Relaxed surfaces of NbMoITe3 (Pmmn)

Miller indices refer to the conventional cell with roughly a = 3.6 Å, b = 14.3 Å, c = 12.5 Å. A slab's termination, or an adsorbate's site, needn't be the most stable one. Unless it was free, the lattice is the bulk crystal's, which may come from another functional.

A (010) slab (4 I, 4 Mo, 4 Nb and 12 Te atoms), relaxed in r2SCAN+rVV10:
24
Lattice="3.6069 0 0 0 12.4839 0 0 0 25.6392" pbc="T T F"
Te 1.803 0.602 7.421
Te 1.803 6.684 7.437
I 0 9.879 7.378
Te 0 3.651 7.477
Mo 1.803 2.637 9.247
Mo 0 5.721 9.248
Nb 1.803 8.765 9.242
Nb 0 12.009 9.245
Te 0 3.652 11.018
Te 1.803 0.596 11.071
Te 1.803 6.693 11.059
I 0 9.876 11.106
I 1.803 2.608 14.533
Te 0 5.791 14.58
Te 1.803 8.832 14.621
Te 0 11.888 14.568
Nb 1.803 0.475 16.394
Nb 0 3.719 16.397
Mo 1.803 6.763 16.391
Mo 0 9.847 16.392
Te 0 5.8 18.202
Te 1.803 8.833 18.162
Te 0 11.882 18.218
I 1.803 2.604 18.261
